Relaxed structures from a DFT study of Cl on Se's site next to a vacancy of Se in WSe2 (P63/mmc); 2H polytype, at the measured lattice

They can include metastable forms, forms that only their symmetry keeps from distorting, and reference structures, such as a clean host or a free molecule. Many lattices were held, and may come from another functional. Learned potentials proposed many of the starting structures, and made any amorphous part.

A supercell with the defect (1 Cl, 78 Se and 40 W atoms, charge -1), relaxed in r2SCAN:
119
Lattice="6.564 -11.3692 0 3.282 0 12.96 -11.487 -8.5269 0" pbc="T T T"
Se -3.285 -18.948 1.564
Se -4.925 -16.109 1.568
Se -1.642 -16.109 1.569
Se -6.565 -13.266 1.572
Se -3.284 -13.267 1.57
Se -0.002 -13.267 1.572
Se 3.28 -13.266 1.576
Se -8.202 -10.426 1.568
Se -4.925 -10.424 1.57
Se -1.644 -10.424 1.572
Se 1.636 -10.422 1.573
Se 4.919 -10.424 1.572
Se -6.564 -7.582 1.569
Se -3.284 -7.581 1.572
Se -0.002 -7.579 1.574
Se 3.279 -7.579 1.573
Se -4.923 -4.739 1.571
Se -1.643 -4.738 1.573
Se 1.642 -4.739 1.573
Se -0.005 -1.897 1.571
W -4.924 -18.005 3.238
W -1.644 -18.006 3.238
W -6.565 -15.161 3.241
W -3.283 -15.163 3.239
W -0.002 -15.163 3.241
W -8.206 -12.316 3.243
W -4.925 -12.318 3.242
W -1.644 -12.319 3.24
W 1.639 -12.317 3.242
W 4.922 -12.317 3.245
W -9.847 -9.474 3.231
W -6.567 -9.476 3.241
W -3.285 -9.476 3.241
W -0.003 -9.475 3.242
W 3.278 -9.476 3.241
W -4.926 -6.634 3.241
W -1.643 -6.631 3.243
W 1.64 -6.631 3.244
W -3.283 -3.792 3.243
W 0 -3.789 3.242
Se -3.284 -18.957 4.908
Se -4.923 -16.111 4.909
Se -1.643 -16.113 4.909
Se -6.566 -13.266 4.912
Se -3.283 -13.268 4.91
Se -0.003 -13.267 4.91
Se 3.281 -13.265 4.912
Se -8.212 -10.419 4.911
Se -4.927 -10.422 4.911
Se -1.644 -10.423 4.911
Se 1.638 -10.422 4.912
Se 4.922 -10.422 4.909
Se -6.568 -7.581 4.911
Se -3.285 -7.58 4.911
Se -0.002 -7.579 4.913
Se 3.282 -7.581 4.912
Se -4.925 -4.74 4.911
Se -1.639 -4.735 4.914
Se 1.641 -4.734 4.915
Se 0.006 -1.892 4.91
Se -3.277 -15.2 8.034
Se -0.004 -15.198 8.024
Se 3.309 -15.152 8.04
Se -4.92 -12.322 8.041
Se -1.632 -12.327 8.028
Se 1.662 -12.32 8.037
Se 4.997 -12.278 8.033
Se 6.571 -9.559 8.034
Se -3.293 -9.47 8.038
Se 0.008 -9.463 8.038
Se 3.285 -9.463 8.049
Se -4.942 -6.654 8.046
Se -1.621 -6.602 8.034
Se 4.924 -6.629 8.046
Se -1.734 -18.152 8.102
Se -6.65 -9.511 8.07
Se 1.65 -6.584 8.054
Se 3.272 -3.684 8.083
Se 0.071 -3.626 8.108
W -1.641 -16.146 9.702
W 1.647 -16.113 9.698
W -3.271 -13.284 9.695
W 0.009 -13.287 9.691
W 3.311 -13.253 9.707
W 8.046 -10.624 9.74
W -4.924 -10.432 9.717
W -1.637 -10.423 9.695
W 1.644 -10.42 9.707
W 4.912 -10.415 9.734
W -6.555 -7.642 9.731
W -3.27 -7.567 9.703
W 0.007 -7.561 9.706
W 3.279 -7.568 9.716
W 6.567 -7.612 9.707
W -1.616 -4.711 9.71
W 1.689 -4.694 9.735
W 4.934 -4.729 9.721
W 6.641 -13.024 9.751
W 3.256 -1.856 9.822
Se -1.701 -18.067 11.341
Se -3.269 -15.185 11.359
Se -0.001 -15.184 11.365
Se 3.294 -15.157 11.362
Se -4.894 -12.333 11.376
Se -1.628 -12.328 11.357
Se 1.644 -12.328 11.363
Se 4.925 -12.31 11.412
Se -6.528 -9.496 11.425
Se -3.268 -9.471 11.366
Se -0.002 -9.469 11.367
Se 3.265 -9.46 11.393
Se 6.57 -9.486 11.406
Se -4.92 -6.634 11.375
Se -1.627 -6.609 11.374
Se 1.641 -6.607 11.384
Se 4.939 -6.638 11.375
Se 3.317 -3.791 11.42
Se 0.017 -3.698 11.353
Cl 1.69 -0.977 11.459
